Relaxed crystal structures

ZrB3 (P6/mmm), relaxed in r2SCAN:
{"group": "P6/mmm", "cell": {"a": 6.159, "c": 3.665}, "sites": [["Zr", "3f", 0.5, 0, 0], ["B", "1b", 0, 0, 0.5], ["B", "2d", "1/3", "2/3", 0.5], ["B", "6m", 0.1659, 0.3318, 0.5]]}

ZrB3 (P-3m1), relaxed in r2SCAN:
{"group": "P-3m1", "cell": {"a": 5.406, "c": 15.093}, "sites": [["Zr", "1a", 0, 0, 0], ["Zr", "2c", 0, 0, 0.2606], ["Zr", "2d", "1/3", "2/3", 0.2653], ["Zr", "2d", "2/3", "1/3", 0.2655], ["Zr", "1b", 0, 0, 0.5], ["Zr", "2d", "1/3", "2/3", 0.4995], ["B", "6i", 0.4459, 0.5541, 0.0447], ["B", "12j", 0.3379, 0.0029, 0.144], ["B", "12j", 0.3326, 0, 0.3817]]}

ZrB3 (P-3m1), relaxed in r2SCAN:
{"group": "P-3m1", "cell": {"a": 5.414, "c": 30.053}, "sites": [["Zr", "2d", "2/3", "1/3", 0.0802], ["Zr", "2c", 0, 0, 0.2037], ["Zr", "2d", "1/3", "2/3", 0.2044], ["Zr", "2d", "2/3", "1/3", 0.2016], ["Zr", "2c", 0, 0, 0.3215], ["Zr", "2d", "1/3", "2/3", 0.3212], ["Zr", "2d", "2/3", "1/3", 0.3213], ["Zr", "2c", 0, 0, 0.4407], ["Zr", "2d", "1/3", "2/3", 0.4406], ["Zr", "2d", "2/3", "1/3", 0.4406], ["B", "6g", 0.3387, 0, 0], ["B", "6i", 0.1116, 0.8884, 0.0479], ["B", "6i", 0.22, 0.78, 0.0929], ["B", "12j", 0.328, -0.0024, 0.143], ["B", "12j", 0.3341, 0.0009, 0.2622], ["B", "12j", 0.3333, -0.0001, 0.381], ["B", "6h", 0.3333, 0, 0.5]]}

ZrB3 (P-62m), relaxed in r2SCAN:
{"group": "P-62m", "cell": {"a": 5.512, "c": 7.043}, "sites": [["Zr", "1a", 0, 0, 0], ["Zr", "2c", "1/3", "2/3", 0], ["Zr", "2d", "1/3", "2/3", 0.5], ["B", "3g", 0.1828, 0, 0.5], ["B", "6i", 0.3318, 0, 0.2577], ["B", "6i", 0.6682, 0, 0.2463]]}

ZrB3 (R-3m), relaxed in r2SCAN:
{"group": "R-3m", "cell": {"a": 3.151, "c": 27.303}, "sites": [["Zr", "6c", 0, 0, 0.0661], ["B", "6c", 0, 0, 0.3335], ["B", "6c", 0, 0, 0.4655], ["B", "6c", 0, 0, 0.2098]]}

ZrB3 (P-3m1), relaxed in r2SCAN:
{"group": "P-3m1", "cell": {"a": 5.445, "c": 18.545}, "sites": [["Zr", "2c", 0, 0, 0.2078], ["Zr", "2d", "1/3", "2/3", 0.2142], ["Zr", "2d", "2/3", "1/3", 0.2132], ["Zr", "2c", 0, 0, 0.4033], ["Zr", "2d", "1/3", "2/3", 0.4035], ["Zr", "2d", "2/3", "1/3", 0.4035], ["B", "6i", 0.4451, 0.5549, 0.0353], ["B", "12j", 0.3361, -0.0017, 0.1169], ["B", "12j", 0.3326, 0.0004, 0.3077], ["B", "6h", 0.3335, 0, 0.5]]}

ZrB3 (P-31m), relaxed in r2SCAN:
{"group": "P-31m", "cell": {"a": 5.44, "c": 27.222}, "sites": [["Zr", "2e", 0, 0, 0.1751], ["Zr", "4h", "1/3", "2/3", 0.1722], ["Zr", "2e", 0, 0, 0.3031], ["Zr", "4h", "1/3", "2/3", 0.3033], ["Zr", "2e", 0, 0, 0.4347], ["Zr", "4h", "1/3", "2/3", 0.4347], ["B", "6k", 0.1877, 0, 0.0512], ["B", "6k", 0.3369, 0, -0.0035], ["B", "6k", 0.3344, 0, 0.1085], ["B", "6k", 0.6753, 0, 0.1077], ["B", "6k", 0.3342, 0, 0.2382], ["B", "6k", 0.6658, 0, 0.2379], ["B", "6k", 0.3333, 0, 0.3691], ["B", "6k", 0.6667, 0, 0.369], ["B", "6k", 0.3333, 0, 0.5]]}

ZrB3 (P-6m2), relaxed in r2SCAN:
{"group": "P-6m2", "cell": {"a": 5.412, "c": 30.19}, "sites": [["Zr", "2i", "2/3", "1/3", 0.084], ["Zr", "2g", 0, 0, 0.2051], ["Zr", "2h", "1/3", "2/3", 0.2055], ["Zr", "2i", "2/3", "1/3", 0.203], ["Zr", "2g", 0, 0, 0.3224], ["Zr", "2h", "1/3", "2/3", 0.3221], ["Zr", "2i", "2/3", "1/3", 0.3221], ["Zr", "2g", 0, 0, 0.441], ["Zr", "2h", "1/3", "2/3", 0.4409], ["Zr", "2i", "2/3", "1/3", 0.4409], ["B", "6l", 0.3308, -0.016, 0], ["B", "6n", 0.1117, 0.8883, 0.049], ["B", "6n", 0.2196, 0.7804, 0.0944], ["B", "12o", 0.3282, -0.0017, 0.1446], ["B", "12o", 0.3341, 0.0008, 0.2632], ["B", "12o", 0.3333, -0.0001, 0.3816], ["B", "6m", 0.3333, 0, 0.5]]}

ZrB3 (Pmma), relaxed in r2SCAN:
{"group": "Pmma", "cell": {"a": 5.529, "b": 34.896, "c": 3.167}, "sites": [["Zr", "4k", 0.25, 0.0508, 0.25], ["Zr", "4k", 0.25, 0.1522, 0.2499], ["Zr", "4k", 0.25, 0.254, 0.2498], ["Zr", "4k", 0.25, 0.3547, 0.2517], ["B", "4g", 0, 0.45, 0], ["B", "4i", 0.0831, 0, 0.75], ["B", "4k", 0.25, 0.4528, 0.6988], ["B", "4k", 0.25, 0.4765, 0.2077], ["B", "8l", 0.0831, 0.1015, 0.75], ["B", "8l", 0.0831, 0.2031, 0.7501], ["B", "8l", 0.0832, 0.3046, 0.7508], ["B", "8l", 0.0851, 0.4059, 0.7529]]}
